Relaxed surfaces of CuGa7Gd8O24 (P21/c)

Miller indices refer to the conventional cell with roughly a = 11.9 Å, b = 7.6 Å, c = 11.2 Å, beta = 116.9°. A slab's termination, or an adsorbate's site, needn't be the most stable one. Unless it was free, the lattice is the bulk crystal's, which may come from another functional.

A (10-2) slab (4 Cu, 28 Ga, 32 Gd and 96 O atoms, net moment 108 μB), relaxed in r2SCAN with the first 64 atoms held:
160
Lattice="7.606 0 0 0 21.2796 0 0 0 25.9377" pbc="T T F"
Gd 5.718 2.558 11.248
Gd 5.687 7.906 11.248
Gd 5.691 13.198 11.248
Gd 5.722 18.546 11.248
O 1.906 0.515 11.422
O 1.897 5.841 11.428
O 1.897 11.155 11.422
O 1.906 16.48 11.428
Cu 0 -0.001 11.584
Ga 3.803 -0.001 11.584
Ga 3.799 5.315 11.585
Ga 7.602 5.323 11.584
Ga 0 10.639 11.584
Cu 3.803 10.639 11.584
Ga 0.004 15.955 11.585
Ga 3.807 15.962 11.584
O 5.7 4.797 11.741
O 5.709 10.123 11.746
O 5.709 15.437 11.741
O 5.7 20.763 11.746
Gd 1.884 2.732 11.921
Gd 1.915 8.08 11.921
Gd 1.919 13.372 11.921
Gd 1.888 18.719 11.921
O 4.186 1.592 12.702
O 7.228 1.611 12.705
O 4.177 6.914 12.698
O 7.21 6.911 12.696
O 7.223 12.232 12.702
O 4.181 12.251 12.705
O 4.199 17.551 12.696
O 7.232 17.554 12.698
O 0.38 4.256 13.246
O 3.42 4.256 13.244
O 0.371 9.569 13.232
O 0.383 14.896 13.244
O 3.423 14.896 13.246
O 3.432 20.209 13.232
O 3.412 9.58 13.255
O 0.391 20.219 13.255
Gd 5.734 0.079 14.008
Gd 5.703 5.395 14.017
Gd 5.675 10.719 14.008
Gd 5.706 16.035 14.017
O 1.907 2.148 14.202
O 1.897 7.474 14.198
O 1.896 12.788 14.202
O 1.906 18.113 14.198
Ga 3.803 2.665 14.348
Ga 7.593 7.972 14.337
Ga 0 13.305 14.348
Ga 3.816 18.611 14.337
Ga 0.013 2.666 14.374
Ga 3.803 7.973 14.363
Ga 3.79 13.306 14.374
Ga 0 18.612 14.363
O 5.709 3.164 14.513
O 5.699 8.489 14.509
O 5.7 13.804 14.513
O 5.709 19.129 14.509
Gd 1.903 5.243 14.694
Gd 1.872 10.558 14.703
Gd 1.9 15.882 14.694
Gd 1.931 21.198 14.703
O 0.145 4.394 7.911
O 3.665 4.374 7.922
O 0.15 9.703 7.926
O 3.67 9.705 7.914
O 0.138 15.013 7.922
O 3.658 15.034 7.911
O 0.133 20.345 7.914
O 3.653 20.343 7.926
Gd 5.708 5.195 8.512
Gd 5.713 10.516 8.513
Gd 5.701 15.835 8.512
Gd 5.696 21.156 8.513
O 1.893 2.144 8.616
O 1.905 7.469 8.61
O 1.91 12.784 8.616
O 1.898 18.109 8.61
Ga 0.111 2.794 8.897
Ga 3.69 2.777 8.914
O 5.713 2.953 8.861
Ga 0.109 8.1 8.911
Ga 3.703 8.099 8.894
O 5.706 8.283 8.865
Ga 0.113 13.417 8.914
Ga 3.692 13.434 8.897
O 5.696 13.593 8.861
Ga 0.1 18.739 8.894
Ga 3.694 18.74 8.911
O 5.703 18.923 8.865
Gd 1.906 5.28 9.049
Gd 1.897 15.92 9.049
Gd 1.921 10.591 9.059
Gd 1.882 21.231 9.059
O 4.165 1.097 9.875
O 7.22 1.101 9.874
O 4.172 6.411 9.873
O 7.232 6.413 9.877
O 4.189 11.741 9.874
O 7.244 11.737 9.875
O 4.177 17.053 9.877
O 7.237 17.051 9.873
O 0.342 3.711 10.559
O 3.445 3.706 10.564
O 0.344 9.024 10.566
O 3.457 9.011 10.557
O 0.358 14.346 10.564
O 3.461 14.35 10.559
O 0.346 19.65 10.557
O 3.459 19.664 10.566
O 4.184 1.095 15.336
O 7.225 11.735 15.336
O 7.298 1.024 15.381
O 4.148 6.359 15.379
O 7.252 6.362 15.386
O 4.111 11.664 15.381
O 4.157 17.002 15.386
O 7.261 16.998 15.379
O 0.398 3.727 16.062
O 3.447 3.73 16.115
O 0.386 9.024 16.095
O 3.441 9.066 16.118
O 0.356 14.37 16.115
O 3.405 14.367 16.062
O 0.362 19.706 16.118
O 3.417 19.664 16.095
Gd 5.636 2.486 16.845
Gd 5.773 13.126 16.845
Gd 5.742 7.911 16.906
Gd 5.667 18.551 16.906
Ga 7.434 0.055 17.019
Ga 3.931 5.413 17.036
Ga 7.488 5.388 17.03
O 1.901 5.631 17.048
Ga 3.975 10.695 17.019
Ga 3.921 16.027 17.03
Ga 7.478 16.053 17.036
O 1.902 16.271 17.048
O 1.969 0.27 17.063
O 1.834 10.909 17.063
Cu 7.605 10.59 17.152
Cu 3.804 21.23 17.152
O 5.709 4.72 17.308
O 5.769 10.104 17.306
O 5.7 15.36 17.308
O 5.64 20.744 17.306
Gd 1.911 2.463 17.38
Gd 1.892 13.102 17.38
Gd 1.897 7.815 17.501
Gd 1.906 18.455 17.501
O 3.934 1.558 18.05
O 7.48 1.621 18.005
O 3.965 7.005 18.034
O 7.459 6.977 18.047
O 7.475 12.197 18.05
O 3.928 12.261 18.005
O 3.95 17.617 18.047
O 7.444 17.645 18.034

A (10-1) slab (4 Cu, 28 Ga, 32 Gd and 96 O atoms, net moment 104 μB), relaxed in r2SCAN:
160
Lattice="7.606 0 0 0 11.9971 0 0 0 35.039" pbc="T T F"
O 2.02 8.205 7.501
Ga 3.364 7.165 7.793
Gd 1.904 0.999 8.206
O 4.94 7.932 8.176
O 1.955 3.231 8.33
O 0.3 11.131 8.382
O 3.43 11.099 8.454
Gd 5.902 9.948 8.562
O 3.525 5.604 8.684
O 0.23 5.468 8.8
Ga 0.117 3.638 8.984
Ga 3.718 3.643 8.997
O 7.412 1.766 9.105
O 5.627 3.971 9.146
O 3.975 1.724 9.215
Gd 1.788 9.619 9.152
O 7.206 8.442 9.488
Gd 5.912 6.304 9.573
O 5.714 11.513 10.11
Ga 3.824 11.952 10.135
Cu 0.001 0.024 10.194
O 1.885 0.47 10.348
Gd 1.815 5.772 10.368
O 1.999 7.984 10.829
Gd 5.705 2.393 10.866
O 0.374 3.766 10.927
O 3.331 3.869 10.871
O 3.445 10.219 11.099
O 0.351 10.358 11.262
Ga 7.573 8.415 11.351
O 4.263 6.488 11.509
O 7.243 6.463 11.546
Ga 3.757 8.355 11.534
Gd 1.895 2.271 11.766
O 5.647 8.778 11.76
O 4.177 0.885 11.883
O 7.211 0.969 11.907
Gd 5.736 10.975 12.369
O 5.687 4.154 12.452
Ga 3.818 4.772 12.531
Ga 7.579 4.723 12.573
O 1.898 5.298 12.671
Gd 1.934 10.535 12.891
O 0.38 8.536 13.3
O 3.362 8.513 13.376
O 1.896 0.72 13.508
Gd 5.719 7.163 13.454
O 0.374 3.032 13.615
O 3.418 3.026 13.578
Ga 3.812 1.104 13.837
Ga 7.595 1.104 13.867
O 4.174 11.148 14.084
O 7.228 11.161 14.123
O 5.698 1.453 14.243
Gd 1.879 6.988 14.197
O 4.177 5.646 14.285
O 7.212 5.627 14.293
Gd 5.683 3.675 14.758
O 5.702 8.892 14.952
Cu 3.787 9.434 15.081
Ga 7.595 9.439 15.058
O 1.878 9.975 15.166
Gd 1.906 3.208 15.328
O 0.382 1.261 15.815
O 3.422 1.255 15.806
O 1.887 5.415 15.921
O 0.361 7.72 16.018
Gd 5.684 11.862 15.967
O 3.401 7.724 16.072
Ga 3.799 5.793 16.282
Ga 7.576 5.792 16.268
O 4.174 3.875 16.52
O 7.206 3.876 16.528
Gd 1.901 11.713 16.632
O 5.69 6.178 16.652
O 4.174 10.338 16.805
O 7.211 10.324 16.795
Gd 5.663 8.386 17.242
O 5.698 1.625 17.424
Ga 3.796 2.156 17.521
Ga 7.599 2.159 17.518
O 1.895 2.69 17.615
Gd 1.86 7.926 17.797
O 0.371 5.974 18.234
O 3.408 5.988 18.244
Gd 5.704 4.599 18.407
O 1.887 10.134 18.387
O 0.371 0.44 18.519
O 3.403 0.439 18.511
Ga 3.773 10.52 18.771
Ga 7.602 10.519 18.757
O 4.164 8.592 19.021
O 7.204 8.588 18.967
Gd 1.881 4.45 19.072
O 5.69 10.897 19.118
O 4.185 3.054 19.224
O 7.225 3.059 19.233
Gd 5.709 1.107 19.711
O 5.681 6.337 19.873
Ga 3.792 6.873 19.981
Cu 7.59 6.878 19.958
O 1.899 7.42 20.087
Gd 1.88 0.639 20.281
O 3.409 10.685 20.746
O 1.895 2.862 20.796
Gd 5.682 9.324 20.842
O 0.374 10.666 20.754
O 3.425 5.151 20.916
O 0.371 5.164 20.955
Ga 0.01 3.21 21.202
Ga 3.792 3.211 21.172
O 4.177 1.283 21.424
O 7.221 1.289 21.461
O 5.699 3.595 21.531
Gd 1.916 9.149 21.585
O 4.183 7.776 21.739
O 7.165 7.799 21.663
Gd 5.737 5.777 22.148
O 5.701 11.014 22.368
Ga 0.015 11.541 22.508
Ga 3.776 11.589 22.466
O 1.884 0.161 22.587
Gd 1.933 5.337 22.67
O 3.408 3.346 23.132
O 0.374 3.43 23.156
Gd 5.698 2.044 23.273
O 1.844 7.534 23.279
Ga 7.56 7.957 23.505
O 0.46 9.824 23.53
O 3.44 9.849 23.493
Ga 3.77 7.897 23.688
O 4.154 5.954 23.777
O 7.248 6.093 23.94
O 4.177 0.549 24.112
O 7.134 0.446 24.168
Gd 1.902 1.922 24.173
O 5.802 8.328 24.21
O 5.688 3.845 24.691
Gd 5.618 10.54 24.671
Cu 3.804 4.291 24.845
Ga 0.021 4.36 24.904
O 1.911 4.8 24.929
Gd 2.109 10.008 25.466
O 3.403 7.87 25.551
O 0.172 2.591 25.824
O 1.824 0.344 25.893
O 3.609 2.549 25.934
Gd 5.591 6.693 25.886
Ga 7.521 0.672 26.042
Ga 3.92 0.677 26.055
O 4.033 10.844 26.239
O 7.328 10.708 26.355
Gd 2.099 6.364 26.477
O 7.233 5.213 26.585
O 5.758 1.084 26.709
O 4.103 5.181 26.657
Gd 5.707 3.316 26.833
O 1.137 8.38 26.863
Ga 7.167 9.147 27.246
O 5.823 8.107 27.538

A (100) slab (2 Cu, 14 Ga, 16 Gd and 48 O atoms, net moment 56 μB), relaxed in r2SCAN with the first 32 atoms held:
80
Lattice="7.606 0 0 0 11.0846 0 0 0 25.4963" pbc="T T F"
O 5.699 2.926 10.909
O 5.709 8.468 10.909
Gd 1.915 0.338 11.319
Gd 1.888 5.88 11.319
Ga 3.803 2.78 11.425
Ga 7.593 2.753 11.427
Ga 0 8.322 11.425
Ga 3.816 8.296 11.427
Gd 5.722 5.207 11.492
Gd 5.687 10.749 11.492
O 1.897 2.614 11.925
O 1.906 8.157 11.925
O 4.177 1.115 12.484
O 7.21 1.112 12.487
O 4.199 6.655 12.487
O 7.232 6.657 12.484
O 4.186 3.883 13.017
O 7.226 3.882 13.017
O 4.183 9.424 13.017
O 7.223 9.426 13.017
O 1.906 5.387 13.558
O 1.897 10.929 13.558
Gd 5.703 2.434 14.003
Gd 5.706 7.976 14.003
Ga 3.799 0.002 14.083
Ga 7.602 0 14.076
Ga 0.004 5.544 14.083
Ga 3.807 5.543 14.076
Gd 1.903 3.111 14.155
Gd 1.9 8.653 14.155
O 5.7 0.158 14.601
O 5.709 5.7 14.601
O 3.929 3.896 7.883
O 7.359 3.969 7.913
O 7.48 9.439 7.883
O 4.05 9.512 7.913
O 1.831 5.491 8.384
O 1.972 11.033 8.384
Cu 3.803 0.086 8.734
Gd 5.65 2.731 8.685
Cu 0 5.628 8.734
Gd 5.759 8.273 8.685
Gd 1.795 3.259 8.79
Ga 3.791 5.475 8.847
Gd 2.008 8.801 8.79
Ga 0.012 11.018 8.847
O 5.667 0.354 9.074
O 5.742 5.896 9.074
O 0.292 1.649 9.686
O 3.428 1.693 9.729
O 0.375 7.236 9.729
O 3.511 7.191 9.686
O 0.411 4.365 10.521
O 3.503 4.48 10.481
O 3.392 9.908 10.521
O 0.3 10.022 10.481
O 0.323 1.677 15.015
O 3.478 1.678 15.017
O 0.325 7.22 15.017
O 3.48 7.219 15.015
O 0.359 4.388 15.718
O 3.449 4.386 15.713
O 0.354 9.929 15.713
O 3.444 9.93 15.718
O 5.705 3.044 16.495
O 5.704 8.586 16.495
Ga 0.035 2.612 16.664
Ga 3.768 2.612 16.666
Ga 0.035 8.155 16.666
Ga 3.768 8.155 16.664
Gd 1.9 0.299 16.81
Gd 5.705 5.389 16.819
Gd 1.903 5.841 16.81
Gd 5.704 10.931 16.819
O 1.902 2.664 17.15
O 1.901 8.206 17.15
O 3.971 0.97 17.606
O 7.437 0.969 17.605
O 3.972 6.512 17.605
O 7.438 6.512 17.606

A (011) slab (4 Cu, 28 Ga, 32 Gd and 96 O atoms, net moment 106 μB), relaxed in r2SCAN with the first 62 atoms held:
160
Lattice="11.9964 0 0 5.1203 12.4299 0 0 0 28.314" pbc="T T F"
O 11.614 6.123 11.971
Gd 8.647 12.299 11.997
O 2.789 2.283 12.059
O 9.249 2.086 12.215
Ga 4.721 2.711 12.206
O 12.164 3.334 12.213
Ga 7.281 8.921 12.2
O 6.644 3.15 12.362
Gd 5.909 5.553 12.408
O 14.939 11.733 12.439
O 5.349 8.956 12.651
O 11.809 8.755 12.802
Gd 5.139 11.259 12.777
O 10.396 11.132 12.893
Ga 1.081 1.731 12.959
O 8.881 4.77 13.018
Ga 3.641 7.946 12.959
Gd 2.114 4.638 13.097
O 7.454 7.138 13.1
O 13.925 6.949 13.246
O 4.328 4.177 13.476
Gd 13.365 10.344 13.471
O 7.507 0.33 13.558
O 1.982 0.141 13.705
Ga 9.436 0.766 13.705
O 4.894 1.392 13.706
Ga 11.996 6.981 13.705
O 11.365 1.203 13.852
Gd 10.627 3.619 13.939
O 7.669 9.786 13.935
O 10.068 7.014 14.164
O 4.542 6.825 14.311
Gd 9.882 9.325 14.314
O 15.112 9.193 14.392
O 1.6 2.831 14.518
Ga 8.355 6.017 14.452
Ga 10.915 12.232 14.451
Gd 6.857 2.704 14.633
O 12.184 5.207 14.608
O 6.647 5.006 14.76
O 9.054 2.229 14.972
Gd 6.087 8.409 15.003
O 5.353 10.812 15.049
Ga 4.715 5.042 15.211
O 11.829 10.628 15.198
Ga 7.275 11.252 15.205
O 14.744 11.877 15.196
Gd 3.349 1.664 15.413
O 12.379 7.84 15.439
O 9.208 11.679 15.352
O 2.793 5.082 15.675
O 9.269 4.891 15.816
Gd 14.576 7.393 15.814
O 7.836 7.249 15.907
Ga 15.651 10.283 15.943
O 6.321 0.876 16.018
Ga 13.09 4.084 15.963
Gd 11.55 0.767 16.126
O 4.893 3.251 16.111
O 11.384 3.059 16.261
O 1.768 0.284 16.477
Gd 10.805 6.492 16.525
O 10.475 9.077 7.75
O 9.683 2.241 8.054
O 7.706 4.975 8.069
Gd 9.803 4.419 8.338
O 4.329 2.196 8.438
O 6.673 0.33 8.512
Ga 8.281 1.286 8.639
O 6.605 10.365 8.621
Ga 10.758 7.547 8.677
Gd 12.075 10.433 8.724
Gd 5.942 3.7 8.914
O 11.543 5.911 8.862
O 5.344 5.907 8.999
O 14.147 9.867 9.073
Ga 4.735 0.549 9.228
Ga 7.19 6.369 9.297
O 9.024 7.102 9.269
O 14.903 7.197 9.294
Gd 8.431 9.467 9.297
O 12.292 3.123 9.412
O 2.762 0.375 9.722
Gd 2.455 2.652 9.843
O 9.141 0.252 9.93
O 7.631 2.579 9.917
Gd 4.533 8.69 9.902
O 10.016 11.099 9.903
Ga 6.31 11.616 9.929
Ga 3.733 5.738 10.048
O 11.497 8.582 10.102
O 6.787 8.016 10.287
O 4.541 10.887 10.388
Gd 10.8 1.789 10.488
O 9.998 4.152 10.525
O 4.452 4.01 10.641
Cu 11.986 4.614 10.642
Cu 14.566 10.882 10.638
O 13.942 5.012 10.752
O 7.491 5.277 10.821
Gd 13.316 7.476 10.821
O 5.132 1.228 10.979
O 12.535 10.894 11.129
O 0.601 0.671 11.286
Gd 7.316 0.74 11.379
O 7.171 10.665 11.365
Ga 8.316 3.653 11.483
Ga 10.903 9.849 11.464
Gd 9.43 6.562 11.614
O 4.226 6.743 11.565
O 14.735 9.078 11.62
O 9.201 8.878 11.678
O 4.467 8.663 16.605
O 10.137 8.868 16.557
Cu 9.486 3.171 16.716
Cu 12.007 9.373 16.667
O 7.447 9.951 16.703
Gd 13.22 12.2 16.839
O 13.941 9.743 16.895
O 5.069 5.917 17.073
O 7.649 3.175 17.207
O 1.995 2.896 17.41
O 12.514 5.325 17.358
O 9.626 1.37 17.482
Gd 7.25 5.455 17.478
Ga 8.324 8.343 17.523
Ga 5.706 2.017 17.627
O 16.255 11.38 17.581
O 4.037 1.125 17.693
Gd 9.32 11.227 17.652
O 11.608 10.808 17.979
Gd 3.663 4.351 18.086
Ga 4.779 7.588 18.139
Ga 2.107 1 18.175
O 9.273 6.814 18.159
O 2.93 6.938 18.2
O 6.62 7.85 18.323
Gd 6.077 10.255 18.527
O 12.244 1.189 18.616
O 10.034 4.223 18.637
O 12.4 7.866 18.654
O 5.518 3.46 18.772
Ga 13.295 6.247 18.798
O 6.837 0.919 18.935
Gd 12.012 3.381 18.903
Ga 10.455 0.505 18.987
O 8.907 9.45 18.98
Gd 14.258 9.381 19.098
O 7.539 11.847 19.052
O 14.141 11.657 19.187
Gd 8.225 2.792 19.444
O 4.359 8.959 19.414
Ga 12.291 11.658 19.595
O 13.736 4.722 19.66
O 7.746 4.952 19.717
Ga 9.399 5.699 19.685
Gd 10.683 8.601 19.93
O 10.102 1.866 20.163
O 12.228 10.156 20.581
O 10.469 6.632 20.748

A (11-1) slab (4 Cu, 28 Ga, 32 Gd and 96 O atoms, net moment 108 μB), relaxed in r2SCAN with the first 62 atoms held:
160
Lattice="11.9971 0 0 -5.1215 12.4294 0 0 0 28.329" pbc="T T F"
O -0.697 3.2 11.991
Gd 2.269 9.391 12.026
O 3.008 11.797 12.065
O 10.738 0.427 12.227
Ga 3.637 6.033 12.213
O -3.457 11.596 12.217
Ga 1.076 12.232 12.193
O 4.271 0.229 12.349
Gd 4.986 2.638 12.437
O 7.983 8.819 12.44
O 5.569 6.048 12.666
O -0.896 5.85 12.823
Gd 5.775 8.356 12.806
O 0.532 8.217 12.905
O 2.029 1.853 13.021
Ga 7.282 5.036 12.963
Ga 4.722 11.256 12.969
Gd 8.783 1.722 13.13
O 3.473 4.238 13.107
O 8.988 4.027 13.264
O 6.575 1.251 13.487
Gd -2.425 7.455 13.518
O -1.711 9.855 13.555
Ga -1.088 4.069 13.717
O 3.818 9.66 13.726
Ga -3.648 10.284 13.716
O 0.912 10.916 13.706
Gd 0.292 0.707 13.936
O 6.428 10.711 13.87
O 3.258 6.882 13.951
O 0.849 4.118 14.172
O 6.378 3.903 14.318
Gd 1.049 6.433 14.328
O 7.814 6.28 14.405
Cu 2.561 3.094 14.471
Cu 0 9.309 14.471
O 4.183 12.338 14.536
O 10.74 2.285 14.623
Gd -1.049 12.184 14.613
O 4.272 2.07 14.769
Gd 4.829 5.481 15.005
O -3.258 11.736 14.991
O 5.57 7.907 15.071
Ga 6.209 2.119 15.225
O -0.912 7.702 15.236
Ga 3.648 8.334 15.225
O 8.18 8.958 15.215
O 1.711 8.763 15.387
Gd 2.425 11.163 15.423
O -1.454 4.937 15.455
O 8.13 2.161 15.677
O 1.649 1.95 15.834
Gd 8.335 4.466 15.811
O 3.093 4.335 15.92
Ga 9.836 1.152 15.978
Ga 7.275 7.362 15.972
O -0.532 10.4 16.036
O 6.018 0.338 16.119
Gd 6.222 10.262 16.136
O 11.55 0.14 16.275
Gd 0.135 3.55 16.505
O 4.015 9.798 16.501
O 3.276 2.011 8.037
O 0.592 6.18 7.952
O -3.927 11.806 8.34
Gd 1.18 1.637 8.445
O 1.5 11.673 8.426
Cu -2.452 10.864 8.64
O 4.326 7.403 8.659
O -0.862 9.85 8.705
Cu 0.141 4.678 8.806
Gd -1.197 7.565 8.757
Gd 5.023 0.755 8.881
O 5.594 2.989 8.998
O 8.757 7.023 9.081
O -0.588 3.051 9.198
O 1.923 4.066 9.168
Ga 3.766 3.418 9.282
O 7.979 4.296 9.315
Gd 2.479 6.514 9.326
Ga 1.071 10.048 9.267
O 10.603 0.301 9.44
O 3.039 9.867 9.729
Gd 6.317 5.738 9.921
Gd 3.353 12.135 9.853
O -1.798 12.158 9.925
O 0.918 8.173 9.992
Ga 4.609 8.679 9.953
O -3.369 9.786 9.971
Ga 7.194 2.816 10.084
O -0.707 5.759 10.066
O 4.095 5.065 10.315
O 6.356 7.954 10.433
Gd 6.999 11.353 10.48
O 6.477 1.077 10.63
O 0.925 1.27 10.602
Ga 8.282 7.975 10.605
Ga 10.898 1.758 10.668
O 8.96 2.14 10.797
O 3.427 2.37 10.826
Gd 9.563 4.587 10.828
O 0.684 10.759 10.995
O -1.64 7.99 11.175
O 5.195 10.193 11.283
O 3.749 7.756 11.401
Gd -1.51 10.267 11.352
Ga 2.595 0.747 11.5
Ga 0.008 6.981 11.476
Gd 1.51 3.643 11.643
O 6.658 3.828 11.582
O 8.15 6.171 11.631
O 1.698 5.955 11.663
O 6.459 5.731 16.61
O 0.763 5.929 16.593
Ga 1.47 0.217 16.723
Ga -1.083 6.449 16.684
O 3.441 7.045 16.724
Gd -2.28 9.298 16.845
O 9.004 6.802 16.908
O 5.855 2.992 17.093
O 3.354 0.202 17.243
O 10.433 2.391 17.377
Gd 3.667 2.539 17.434
Ga 2.562 5.439 17.534
O -3.839 10.844 17.481
O 3.832 12.41 17.472
O 6.654 8.423 17.576
Ga 0.091 11.602 17.637
Gd 1.586 8.34 17.691
O 1.752 10.652 17.695
O -0.703 7.856 18.008
Gd 7.289 1.449 18.147
O 1.657 3.871 18.147
Ga 6.131 4.659 18.141
O 8.001 4.021 18.227
Ga 3.688 10.528 18.199
O 4.283 4.937 18.3
O 0.979 1.19 18.455
O -1.48 4.991 18.547
Gd 4.848 7.348 18.522
O 5.57 10.698 18.657
Ga 9.663 3.347 18.8
O 5.502 0.523 18.877
Gd 10.921 0.474 18.907
O 1.96 6.517 19.011
Ga 7.374 10.053 19.02
O -1.025 10.394 18.981
Gd 8.618 6.457 19.114
O 3.376 8.937 19.069
O -3.247 8.725 19.232
O 6.526 6.02 19.431
Gd -2.317 12.286 19.502
Ga 1.481 2.697 19.597
Ga -1.388 8.698 19.617
O 9.212 1.828 19.675
O 3.153 2.03 19.728
Gd 0.194 5.621 19.915
O -4.242 11.424 20.18
O 0.214 3.518 20.535
O -1.347 7.166 20.58
